Relaxed structures from a DFT study of interstitial H near the interface of SiO2 on Si(001) (model 3)

They can include metastable forms and reference structures, such as a clean host or a free molecule. Learned potentials proposed many of the starting structures, and made any amorphous part.

A periodic cell (H7O69Si133, charge -1), relaxed in r2SCAN:
209
Lattice="10.8886 0 0 0 10.8886 0 0.5359 0.1607 30.0152" pbc="T T T"
O 2.817 8.205 0.144
O 8.319 2.72 0.235
Si 4.417 4.113 0.621
Si 1.664 7.113 0.601
Si 3.933 9.327 0.63
Si 1.302 1.294 0.703
Si 7.257 1.572 0.769
Si 9.433 3.789 0.826
Si 7.465 7.395 0.768
Si 9.157 9.115 0.751
Si 2.834 5.423 1.834
Si 5.588 8.227 1.939
Si 2.841 0.051 1.972
Si 8.335 5.535 1.969
Si 0.108 8.223 1.973
Si 5.691 2.786 2.054
Si 8.316 10.864 2.097
Si 0.051 2.627 2.159
Si 4.243 1.404 3.326
Si 1.501 4.101 3.305
Si 4.234 6.778 3.258
Si 6.997 4.181 3.401
Si 9.729 6.807 3.376
Si 1.47 9.587 3.353
Si 6.854 9.584 3.406
Si 9.647 1.288 3.521
Si 2.873 8.174 4.638
Si 2.874 2.764 4.681
Si 0.184 5.451 4.73
Si 5.574 5.491 4.723
Si 8.297 8.19 4.687
Si 5.551 0.064 4.763
Si 8.312 2.762 4.764
Si 0.166 10.874 4.822
Si 1.534 1.408 6.09
Si 6.934 1.415 6.113
Si 4.224 4.116 6.074
Si 9.705 4.102 6.101
Si 1.537 6.835 6.064
Si 6.95 6.848 6.08
Si 4.198 9.543 6.065
Si 9.648 9.519 6.108
Si 2.882 5.482 7.447
Si 8.324 5.475 7.429
Si 0.151 8.173 7.434
Si 5.587 8.215 7.439
Si 2.873 10.923 7.443
Si 0.172 2.748 7.465
Si 5.581 2.774 7.455
Si 8.307 10.922 7.454
Si 4.239 1.399 8.807
Si 9.682 1.388 8.817
Si 1.531 4.113 8.82
Si 6.966 4.124 8.803
Si 4.241 6.849 8.814
Si 9.688 6.821 8.802
Si 1.493 9.567 8.783
Si 6.938 9.574 8.821
Si 2.864 8.234 10.146
Si 8.316 8.187 10.144
Si 5.598 0.071 10.185
Si 2.9 2.757 10.182
Si 8.32 2.759 10.17
Si 5.619 5.487 10.165
Si 11.048 5.467 10.165
Si 11.04 10.908 10.172
Si 1.532 1.38 11.52
Si 4.287 4.123 11.539
Si 9.685 4.116 11.531
Si 1.525 6.846 11.497
Si 6.975 6.839 11.54
Si 9.659 9.539 11.515
Si 4.208 9.612 11.521
Si 6.96 1.425 11.567
Si 11.074 2.755 12.846
Si 2.932 5.524 12.842
Si 5.596 8.253 12.825
Si 8.327 5.464 12.922
Si 10.996 8.143 12.855
Si 8.313 10.902 12.881
Si 2.874 10.95 12.946
Si 5.619 2.792 12.973
Si 1.591 4.136 14.132
Si 9.718 1.367 14.186
Si 4.293 6.913 14.214
Si 1.458 9.49 14.182
Si 4.206 1.488 14.332
Si 9.667 6.815 14.308
Si 6.902 9.574 14.251
Si 7.009 4.152 14.376
Si 11.103 5.403 15.536
Si 8.457 2.716 15.627
Si 2.827 2.874 15.633
Si 2.842 8.199 15.558
Si 8.234 8.179 15.621
Si 10.978 10.782 15.559
Si 5.576 10.971 15.647
Si 5.697 5.684 15.664
O 1.18 0.627 16.528
Si 4.069 4.484 16.747
Si 10.273 3.642 16.823
Si 7.267 1.157 16.943
Si 1.767 6.55 16.862
Si 4.055 9.668 16.903
Si 9.364 9.731 16.905
Si 6.876 7.09 17.22
Si 1.02 1.994 17.44
O 2.947 5.531 17.38
O 8.266 10.838 17.433
H 3.186 10.579 17.692
O 4.866 3.802 18.023
H 9.829 4.116 18.151
O 1.024 7.154 18.186
O 9.93 8.936 18.228
O 6.713 1.931 18.28
H 3.016 2.568 18.346
Si 5.399 8.52 18.38
O 10.74 1.367 18.515
O 2.17 2.196 18.605
Si 6.18 3.347 18.852
O 7.403 4.424 18.869
O 9.495 6.375 18.932
Si 10.558 7.611 18.927
Si 7.911 5.973 19.083
O 6.014 9.752 19.312
O 4.742 7.474 19.487
Si 10.676 1.224 20.101
O 5.633 3.151 20.351
O 10.965 8.047 20.434
O 9.106 1.105 20.561
O 0.51 10.727 20.612
O 4.628 0.748 20.745
O 7.65 6.281 20.68
O 0.445 2.505 20.827
Si 5.576 10.331 20.766
Si 4.481 7.601 21.085
O 3.11 2.819 21.198
Si 4.615 2.285 21.256
Si 10.836 9.392 21.325
O 1.483 4.865 21.428
O 2.964 7.138 21.389
O 4.751 9.145 21.517
Si 1.609 3.238 21.646
O 6.908 10.756 21.562
Si 8.481 0.14 21.696
O 9.256 9.607 21.651
O 5.46 6.657 21.96
Si 6.957 6.08 22.131
Si 2.254 5.996 22.283
O 6.938 4.52 22.597
O 0.745 9.164 22.714
O 5.215 2.448 22.76
O 8.736 0.839 23.128
O 3.414 5.208 23.098
O 1.329 2.827 23.188
O 7.674 6.921 23.327
O 1.303 6.687 23.392
Si 6.183 3.46 23.571
H 1.868 3.227 23.877
Si 0.629 8.067 23.888
O 9.981 7.755 24.21
O 7.214 2.558 24.431
Si 8.068 1.187 24.54
O 5.305 4.32 24.632
Si 3.895 5.096 24.622
Si 8.552 7.205 24.654
O 7.125 10.82 24.989
O 1.323 8.627 25.224
O 2.73 4.207 25.327
O 4.048 6.555 25.293
O 8.727 5.813 25.488
O 9.29 1.431 25.574
O 7.909 8.344 25.628
O 5.396 8.828 25.748
H 2.826 10.57 25.831
Si 6.852 9.534 25.94
O 0.751 2.689 26.201
Si 4.502 7.637 26.408
Si 2.109 9.42 26.39
Si 2.039 3.562 26.633
Si 10.142 2.243 26.67
O 9.345 3.625 26.995
Si 8.973 5.208 26.97
O 3.184 8.356 27.023
O 3.138 2.609 27.336
O 5.324 4.134 27.406
O 5.354 6.815 27.528
O 1.062 9.965 27.505
O 6.931 10.124 27.458
O 1.653 4.78 27.617
O 5.4 1.43 27.722
O 10.201 6.04 27.661
O 7.606 5.409 27.806
O 10.342 1.207 27.91
Si 4.596 2.804 28.002
Si 6.023 5.445 28.084
Si 6.161 0.214 28.495
Si 0.58 5.541 28.551
Si 11.031 10.772 28.564
O 9.932 9.75 29.188
O 1.367 6.744 29.29
H 7.719 7.319 29.349
O 5.083 10.204 29.303
O 7.219 0.917 29.488
O 4.448 3.099 29.591
O 10.892 4.467 29.602
H 2.364 2.41 29.739
O 5.779 5.353 29.692
O 1.01 0.33 29.851

A periodic cell (H7O69Si133, net moment 1 μB), relaxed in r2SCAN:
209
Lattice="10.8886 0 0 0 10.8886 0 0.5359 0.1607 30.0152" pbc="T T T"
O 2.815 8.195 0.145
O 8.322 2.713 0.231
Si 4.398 4.099 0.635
Si 1.66 7.104 0.597
Si 3.926 9.319 0.635
Si 1.293 1.283 0.706
Si 9.146 9.101 0.749
Si 7.255 1.568 0.762
Si 9.437 3.782 0.82
Si 7.458 7.384 0.765
Si 2.825 5.417 1.84
Si 5.585 8.219 1.938
Si 2.837 0.043 1.972
Si 8.335 5.527 1.961
Si 0.103 8.215 1.965
Si 5.689 2.775 2.051
Si 8.313 10.856 2.089
Si 0.055 2.628 2.158
Si 4.245 1.393 3.321
Si 1.5 4.097 3.309
Si 4.234 6.771 3.254
Si 1.468 9.578 3.347
Si 6.998 4.173 3.392
Si 9.73 6.798 3.368
Si 6.855 9.578 3.399
Si 9.648 1.28 3.509
Si 2.875 8.168 4.631
Si 2.88 2.757 4.673
Si 0.184 5.448 4.726
Si 5.579 5.485 4.714
Si 8.301 8.184 4.676
Si 5.555 0.056 4.757
Si 8.316 2.755 4.752
Si 0.168 10.869 4.813
Si 1.54 1.403 6.078
Si 6.941 1.408 6.101
Si 4.231 4.108 6.063
Si 9.708 4.095 6.091
Si 1.542 6.83 6.056
Si 6.956 6.842 6.068
Si 4.203 9.535 6.055
Si 9.654 9.511 6.097
Si 5.59 2.768 7.441
Si 2.891 5.476 7.434
Si 8.331 5.471 7.416
Si 0.158 8.167 7.423
Si 5.597 8.209 7.426
Si 2.879 10.916 7.428
Si 8.318 10.917 7.439
Si 0.184 2.748 7.451
Si 4.247 1.392 8.786
Si 9.702 1.382 8.795
Si 1.539 4.115 8.809
Si 6.975 4.119 8.787
Si 4.254 6.839 8.798
Si 9.697 6.815 8.789
Si 1.506 9.558 8.769
Si 6.952 9.568 8.804
Si 8.346 2.76 10.138
Si 2.881 8.225 10.128
Si 8.329 8.182 10.13
Si 5.61 0.067 10.159
Si 2.913 2.754 10.159
Si 5.633 5.483 10.151
Si 11.063 5.475 10.159
Si 11.053 10.9 10.154
Si 1.552 1.372 11.492
Si 6.99 1.421 11.517
Si 4.293 4.119 11.517
Si 9.696 4.119 11.514
Si 6.991 6.835 11.527
Si 1.537 6.862 11.496
Si 9.675 9.533 11.5
Si 4.238 9.592 11.495
Si 11.075 2.732 12.81
Si 2.948 5.524 12.827
Si 5.616 8.239 12.822
Si 8.307 10.887 12.846
Si 5.671 2.804 12.914
Si 8.349 5.473 12.912
Si 11.02 8.169 12.866
Si 2.896 10.926 12.901
Si 9.702 1.357 14.135
Si 1.57 4.132 14.091
Si 4.322 1.405 14.225
Si 4.305 6.904 14.21
Si 1.496 9.516 14.203
Si 6.937 9.552 14.248
Si 9.693 6.823 14.303
Si 7.011 4.17 14.353
Si 3.122 3 15.361
Si 11.136 5.411 15.532
Si 11.028 10.879 15.53
Si 8.439 2.711 15.569
Si 2.865 8.19 15.559
Si 8.297 8.205 15.638
Si 5.62 10.94 15.65
Si 5.72 5.704 15.672
O 1.166 0.986 16.374
Si 10.172 3.717 16.802
Si 4.122 4.502 16.819
Si 7.301 1.161 16.927
Si 1.792 6.548 16.876
Si 4.06 9.676 16.897
Si 9.45 9.775 16.913
Si 6.902 7.125 17.233
O 2.956 5.511 17.396
O 8.336 10.875 17.426
Si 0.783 2.074 17.526
H 3.147 10.605 17.619
O 4.939 3.852 18.066
H 9.708 4.195 18.115
O 2.185 2.584 18.169
O 1.046 7.147 18.2
O 10.002 8.978 18.241
O 6.775 1.956 18.258
Si 5.399 8.541 18.393
O 10.779 1.24 18.611
Si 6.25 3.359 18.863
O 7.46 4.448 18.897
Si 10.592 7.635 18.945
O 9.508 6.421 18.951
H 2.38 2.644 19.112
Si 7.927 6.009 19.114
O 6.024 9.763 19.329
O 4.719 7.495 19.485
Si 10.681 1.188 20.213
O 5.723 3.114 20.36
O 11.005 8.057 20.453
O 9.118 1.115 20.648
O 4.615 0.75 20.743
O 7.66 6.303 20.708
O 0.53 10.726 20.739
O 0.518 2.514 20.775
Si 5.569 10.335 20.783
O 3.115 2.853 20.951
Si 4.465 7.608 21.087
Si 4.622 2.301 21.206
O 2.95 7.139 21.402
Si 10.833 9.361 21.391
O 1.483 4.858 21.48
O 4.737 9.151 21.523
Si 1.674 3.242 21.632
O 9.24 9.575 21.644
O 6.896 10.772 21.585
Si 8.472 10.998 21.749
O 5.446 6.659 21.946
Si 6.939 6.082 22.147
Si 2.264 6.002 22.322
O 6.902 4.516 22.591
O 5.09 2.515 22.743
O 0.718 9.131 22.783
O 1.534 2.695 23.136
O 3.433 5.203 23.107
O 8.755 0.767 23.187
O 1.315 6.669 23.438
O 7.634 6.912 23.357
Si 6.134 3.46 23.56
H 1.968 3.151 23.867
Si 0.605 8.026 23.953
O 9.957 7.691 24.222
O 7.16 2.508 24.361
Si 8.03 1.158 24.564
Si 3.881 5.078 24.646
O 5.298 4.313 24.656
Si 8.519 7.18 24.686
O 7.079 10.798 24.998
O 2.704 4.164 25.301
O 4.008 6.529 25.329
O 1.272 8.582 25.297
O 8.682 5.788 25.515
O 9.225 1.442 25.612
O 7.899 8.338 25.647
O 5.378 8.796 25.751
H 2.8 10.534 25.81
Si 6.824 9.514 25.957
O 0.718 2.673 26.188
Si 4.482 7.62 26.433
Si 2.094 9.405 26.422
Si 2.007 3.546 26.624
Si 10.114 2.236 26.694
O 9.334 3.622 27.029
Si 8.949 5.2 27.002
O 3.175 8.35 27.053
O 3.108 2.606 27.341
O 5.294 4.13 27.419
O 5.344 6.806 27.547
O 1.072 9.979 27.54
O 6.905 10.116 27.466
O 1.622 4.784 27.577
O 5.374 1.426 27.726
O 10.176 6.045 27.678
O 7.585 5.39 27.839
O 10.331 1.2 27.926
Si 4.566 2.798 28.013
Si 6.001 5.432 28.106
Si 6.142 0.215 28.5
Si 0.569 5.538 28.545
Si 11.014 10.765 28.588
O 9.913 9.73 29.183
O 1.371 6.732 29.282
H 7.708 7.311 29.346
O 5.068 10.205 29.311
O 7.21 0.921 29.479
O 4.419 3.091 29.601
O 10.901 4.454 29.595
H 2.341 2.37 29.71
O 5.756 5.344 29.71
O 0.963 0.317 29.896

A periodic cell (H7O69Si133, net moment 1 μB), relaxed in r2SCAN:
209
Lattice="10.8886 0 0 0 10.8886 0 0.5359 0.1607 30.0152" pbc="T T T"
O 2.826 8.195 0.148
O 8.335 2.707 0.24
Si 4.412 4.11 0.623
Si 1.673 7.102 0.602
Si 3.944 9.318 0.626
Si 1.304 1.286 0.709
Si 9.156 9.101 0.739
Si 7.263 1.566 0.768
Si 9.449 3.777 0.828
Si 7.466 7.381 0.762
Si 2.833 5.411 1.843
Si 5.592 8.212 1.939
Si 2.844 0.037 1.97
Si 5.688 2.775 2.048
Si 8.339 5.522 1.963
Si 0.105 8.208 1.965
Si 8.313 10.846 2.091
Si 0.059 2.617 2.17
Si 4.243 1.39 3.327
Si 1.504 4.087 3.319
Si 4.235 6.764 3.258
Si 1.468 9.569 3.343
Si 6.997 4.166 3.392
Si 9.729 6.792 3.375
Si 6.856 9.567 3.407
Si 9.643 1.267 3.514
Si 2.865 8.155 4.631
Si 2.872 2.742 4.693
Si 0.178 5.435 4.735
Si 5.572 5.47 4.717
Si 8.294 8.169 4.691
Si 5.547 0.044 4.764
Si 8.305 2.739 4.754
Si 0.157 10.847 4.813
Si 1.516 1.376 6.087
Si 6.93 1.396 6.111
Si 4.227 4.099 6.078
Si 9.694 4.076 6.095
Si 1.534 6.819 6.066
Si 6.942 6.823 6.08
Si 4.186 9.519 6.059
Si 9.644 9.497 6.112
Si 8.31 5.441 7.426
Si 2.88 5.465 7.447
Si 0.143 8.147 7.44
Si 5.57 8.185 7.432
Si 2.849 10.885 7.438
Si 0.151 2.715 7.46
Si 5.579 2.751 7.46
Si 8.299 10.901 7.453
Si 4.208 1.373 8.78
Si 9.666 1.362 8.832
Si 1.52 4.083 8.793
Si 6.962 4.096 8.82
Si 4.234 6.827 8.83
Si 9.676 6.783 8.792
Si 1.484 9.529 8.806
Si 6.918 9.548 8.803
Si 11.038 5.417 10.145
Si 8.291 8.151 10.115
Si 5.55 10.925 10.148
Si 2.88 2.733 10.16
Si 8.309 2.731 10.203
Si 5.611 5.46 10.18
Si 2.852 8.194 10.185
Si 11.028 10.881 10.187
Si 1.528 1.371 11.52
Si 6.881 1.387 11.534
Si 4.254 4.088 11.53
Si 1.506 6.764 11.505
Si 6.974 6.82 11.544
Si 9.626 9.49 11.488
Si 4.199 9.599 11.541
Si 9.707 4.088 11.556
Si 10.959 8.071 12.815
Si 5.58 8.215 12.835
Si 8.206 10.829 12.804
Si 11.087 2.715 12.893
Si 2.912 5.448 12.882
Si 8.345 5.455 12.92
Si 2.861 0.073 12.96
Si 5.571 2.764 12.969
Si 9.585 1.308 14.054
Si 1.424 9.447 14.082
Si 4.27 6.87 14.214
Si 1.609 4.071 14.267
Si 6.974 4.148 14.311
Si 9.676 6.791 14.348
Si 6.885 9.52 14.276
Si 4.221 1.45 14.416
Si 10.821 10.687 15.346
Si 8.369 2.679 15.516
Si 2.818 8.22 15.479
Si 11.139 5.406 15.613
Si 5.782 5.721 15.581
Si 8.22 8.142 15.667
Si 5.589 10.919 15.695
Si 3.088 3.017 15.848
O 1.001 0.793 16.085
Si 10.11 3.643 16.756
Si 7.268 1.177 16.943
Si 1.814 6.656 16.88
Si 4.02 9.623 16.891
Si 9.354 9.732 16.911
Si 0.738 1.926 17.203
O 2.261 2.477 17.227
Si 6.892 7.018 17.264
O 3.132 5.846 17.429
O 8.339 10.921 17.437
Si 3.846 4.383 17.607
H 3.119 10.536 17.65
O 5.469 4.348 17.898
H 9.726 4.011 18.13
O 1.08 7.303 18.18
O 6.786 2.035 18.26
O 9.96 9.03 18.267
Si 5.386 8.479 18.369
O 11.113 1.169 18.536
Si 6.431 3.485 18.885
H 3.303 3.876 18.872
O 9.602 6.466 18.982
Si 10.632 7.726 18.966
O 7.744 4.408 19.125
Si 8.043 6.02 19.186
O 6.023 9.759 19.217
O 4.76 7.485 19.529
Si 10.875 1.225 20.128
O 5.634 3.258 20.257
O 9.291 1.146 20.504
O 11.083 8.149 20.459
O 4.728 0.806 20.648
O 0.618 2.611 20.638
O 7.724 6.421 20.745
Si 5.663 10.38 20.678
O 0.694 10.798 20.775
Si 4.543 7.67 21.129
Si 4.699 2.332 21.193
O 3.179 2.826 21.175
O 1.601 4.948 21.357
Si 10.957 9.445 21.418
O 7.036 10.825 21.379
O 3.021 7.257 21.473
O 4.871 9.219 21.498
Si 8.588 0.211 21.639
Si 1.7 3.328 21.592
O 9.372 9.686 21.673
O 5.504 6.708 21.995
Si 7.006 6.149 22.179
Si 2.321 6.054 22.296
O 6.996 4.574 22.598
O 5.328 2.477 22.68
O 0.819 9.166 22.813
O 8.744 0.942 23.061
O 1.304 2.9 23.096
O 3.464 5.227 23.088
O 1.329 6.666 23.408
O 7.688 6.977 23.392
Si 6.242 3.492 23.555
H 1.792 3.264 23.841
Si 0.672 8.036 23.957
O 10.02 7.733 24.238
O 7.247 2.583 24.435
Si 8.101 1.209 24.509
O 5.33 4.314 24.611
Si 3.925 5.099 24.622
Si 8.587 7.22 24.713
O 7.182 10.815 24.936
O 2.747 4.208 25.301
O 4.08 6.553 25.3
O 1.359 8.55 25.308
O 9.333 1.425 25.533
O 8.729 5.813 25.522
O 7.982 8.377 25.682
O 5.457 8.817 25.709
H 2.825 10.552 25.819
Si 6.895 9.555 25.926
O 0.775 2.685 26.155
Si 4.565 7.641 26.403
Si 2.154 9.4 26.43
Si 10.175 2.228 26.646
Si 2.052 3.563 26.609
O 9.376 3.604 26.986
Si 8.988 5.183 26.993
O 3.27 8.373 27.047
O 3.143 2.61 27.319
O 5.319 4.141 27.404
O 6.938 10.165 27.432
O 5.426 6.819 27.512
O 1.655 4.774 27.593
O 1.119 9.945 27.553
O 5.395 1.436 27.728
O 10.207 6.025 27.684
O 7.628 5.351 27.841
O 10.381 1.184 27.876
Si 4.592 2.811 28.001
Si 6.041 5.434 28.092
Si 6.164 0.223 28.492
Si 0.597 5.524 28.554
Si 11.048 10.758 28.571
O 9.935 9.739 29.177
O 1.392 6.726 29.286
H 7.713 7.305 29.344
O 5.102 10.193 29.301
O 7.226 0.922 29.482
O 4.434 3.106 29.587
O 10.923 4.446 29.609
H 2.361 2.389 29.731
O 5.77 5.355 29.696
O 0.983 0.328 29.881

A periodic cell (H7O69Si133, charge +1), relaxed in r2SCAN:
209
Lattice="10.8886 0 0 0 10.8886 0 0.5359 0.1607 30.0152" pbc="T T T"
O 8.322 2.702 0.24
O 2.815 8.187 0.151
Si 4.393 4.103 0.629
Si 1.659 7.096 0.599
Si 3.932 9.31 0.624
Si 1.287 1.278 0.71
Si 9.139 9.094 0.743
Si 7.249 1.56 0.762
Si 9.438 3.772 0.822
Si 7.452 7.373 0.764
Si 2.819 5.409 1.847
Si 5.58 8.207 1.94
Si 2.834 0.032 1.966
Si 5.677 2.768 2.048
Si 8.328 5.516 1.962
Si 0.093 8.204 1.963
Si 8.301 10.843 2.09
Si 0.049 2.617 2.169
Si 4.232 1.383 3.324
Si 1.492 4.084 3.319
Si 4.225 6.76 3.259
Si 1.46 9.565 3.342
Si 6.987 4.161 3.392
Si 9.719 6.787 3.372
Si 6.845 9.564 3.405
Si 9.634 1.265 3.511
Si 2.858 8.153 4.631
Si 2.863 2.737 4.688
Si 0.168 5.433 4.733
Si 5.565 5.469 4.717
Si 8.286 8.167 4.685
Si 5.538 0.041 4.761
Si 8.299 2.738 4.753
Si 0.151 10.847 4.811
Si 1.51 1.375 6.088
Si 6.923 1.392 6.105
Si 4.217 4.094 6.071
Si 9.687 4.076 6.095
Si 1.527 6.814 6.062
Si 6.937 6.823 6.078
Si 4.182 9.517 6.059
Si 9.638 9.495 6.105
Si 8.306 5.445 7.425
Si 2.872 5.458 7.442
Si 0.139 8.146 7.432
Si 5.569 8.187 7.433
Si 2.847 10.884 7.437
Si 8.295 10.899 7.446
Si 0.149 2.719 7.462
Si 5.571 2.749 7.45
Si 4.21 1.373 8.779
Si 9.662 1.361 8.823
Si 1.516 4.085 8.805
Si 6.951 4.097 8.807
Si 4.229 6.82 8.817
Si 9.677 6.787 8.791
Si 1.481 9.523 8.797
Si 6.923 9.55 8.804
Si 8.299 8.156 10.118
Si 5.558 10.934 10.149
Si 2.883 2.728 10.164
Si 8.301 2.736 10.182
Si 11.038 5.431 10.156
Si 5.605 5.459 10.171
Si 2.851 8.183 10.171
Si 11.025 10.876 10.172
Si 1.528 1.353 11.51
Si 6.893 1.401 11.536
Si 4.253 4.092 11.534
Si 9.686 4.093 11.539
Si 1.508 6.781 11.524
Si 6.972 6.817 11.529
Si 9.634 9.5 11.492
Si 4.206 9.583 11.514
Si 11.061 2.7 12.849
Si 10.975 8.106 12.841
Si 5.593 8.223 12.815
Si 8.223 10.848 12.807
Si 2.922 5.456 12.896
Si 8.337 5.46 12.915
Si 2.861 10.916 12.935
Si 5.589 2.789 12.976
Si 9.61 1.313 14.069
Si 1.457 9.443 14.149
Si 1.538 4.064 14.22
Si 4.293 6.896 14.211
Si 4.249 1.38 14.349
Si 6.993 4.165 14.347
Si 9.67 6.805 14.327
Si 6.903 9.528 14.253
Si 10.924 10.787 15.391
Si 8.392 2.674 15.541
Si 2.837 8.174 15.542
Si 3.114 2.999 15.64
Si 11.108 5.414 15.6
Si 8.291 8.219 15.644
Si 5.807 5.788 15.651
Si 5.607 10.898 15.689
O 1.079 0.997 16.085
Si 10.081 3.707 16.814
Si 4.252 4.652 16.832
Si 7.289 1.148 16.94
Si 1.799 6.564 16.907
Si 4.012 9.646 16.902
Si 9.446 9.775 16.916
Si 0.709 2.015 17.276
Si 6.926 7.177 17.263
O 2.355 2.537 17.35
O 2.996 5.546 17.424
O 8.38 10.916 17.452
H 3.087 10.587 17.598
H 2.745 2.971 18.128
O 4.941 3.91 18.118
O 6.765 1.993 18.236
H 9.692 4.054 18.192
O 1.086 7.176 18.234
O 10.031 8.994 18.233
Si 5.383 8.562 18.402
O 11.14 1.175 18.56
O 7.496 4.491 18.846
Si 6.292 3.401 18.874
O 9.548 6.441 18.947
Si 10.623 7.667 18.969
Si 7.964 6.043 19.131
O 6.006 9.833 19.257
O 4.768 7.525 19.525
Si 10.886 1.217 20.168
O 5.838 3.143 20.382
O 9.304 1.179 20.535
O 11.036 8.11 20.465
O 0.676 2.597 20.633
O 4.658 0.803 20.733
O 7.702 6.3 20.721
Si 5.642 10.409 20.738
O 0.679 10.761 20.762
O 3.245 2.969 20.908
Si 4.547 7.67 21.136
Si 4.704 2.351 21.217
O 1.58 4.954 21.398
Si 10.915 9.418 21.413
O 7.014 10.901 21.409
Si 1.789 3.338 21.545
O 3.023 7.252 21.466
O 4.889 9.21 21.533
O 9.329 9.691 21.634
Si 8.578 0.236 21.659
O 5.508 6.689 21.974
Si 6.995 6.099 22.178
Si 2.321 6.068 22.319
O 6.954 4.539 22.628
O 5.156 2.535 22.755
O 0.769 9.161 22.81
O 1.58 2.768 23.032
O 8.764 0.934 23.091
O 3.468 5.24 23.104
O 1.333 6.687 23.425
O 7.708 6.944 23.359
Si 6.174 3.488 23.599
H 1.982 3.197 23.797
Si 0.653 8.046 23.976
O 10.007 7.721 24.26
O 7.177 2.534 24.423
Si 8.07 1.187 24.525
O 5.317 4.348 24.667
Si 3.896 5.106 24.652
Si 8.569 7.196 24.71
O 7.161 10.78 24.917
O 2.716 4.183 25.286
O 4.014 6.557 25.335
O 1.345 8.588 25.308
O 8.709 5.791 25.519
O 9.279 1.427 25.565
O 7.937 8.345 25.668
O 5.419 8.807 25.718
H 2.817 10.576 25.846
Si 6.863 9.534 25.924
O 0.738 2.673 26.156
Si 4.524 7.644 26.429
Si 2.136 9.425 26.447
Si 2.018 3.552 26.605
Si 10.14 2.227 26.668
O 9.349 3.606 27.008
Si 8.961 5.183 27.002
O 3.237 8.389 27.072
O 3.111 2.611 27.326
O 5.288 4.139 27.418
O 6.917 10.164 27.421
O 5.387 6.818 27.532
O 1.621 4.779 27.57
O 1.092 9.962 27.561
O 5.366 1.433 27.735
O 10.177 6.03 27.693
O 7.596 5.361 27.839
O 10.35 1.19 27.901
Si 4.561 2.807 28.01
Si 6.012 5.433 28.102
Si 6.146 0.219 28.488
Si 0.575 5.524 28.549
Si 11.018 10.76 28.586
O 9.908 9.731 29.181
O 1.379 6.718 29.284
H 7.7 7.297 29.347
O 5.092 10.182 29.3
O 7.211 0.917 29.477
O 4.405 3.1 29.599
O 10.912 4.44 29.605
H 2.336 2.369 29.717
O 5.753 5.348 29.708
O 0.947 0.319 29.905
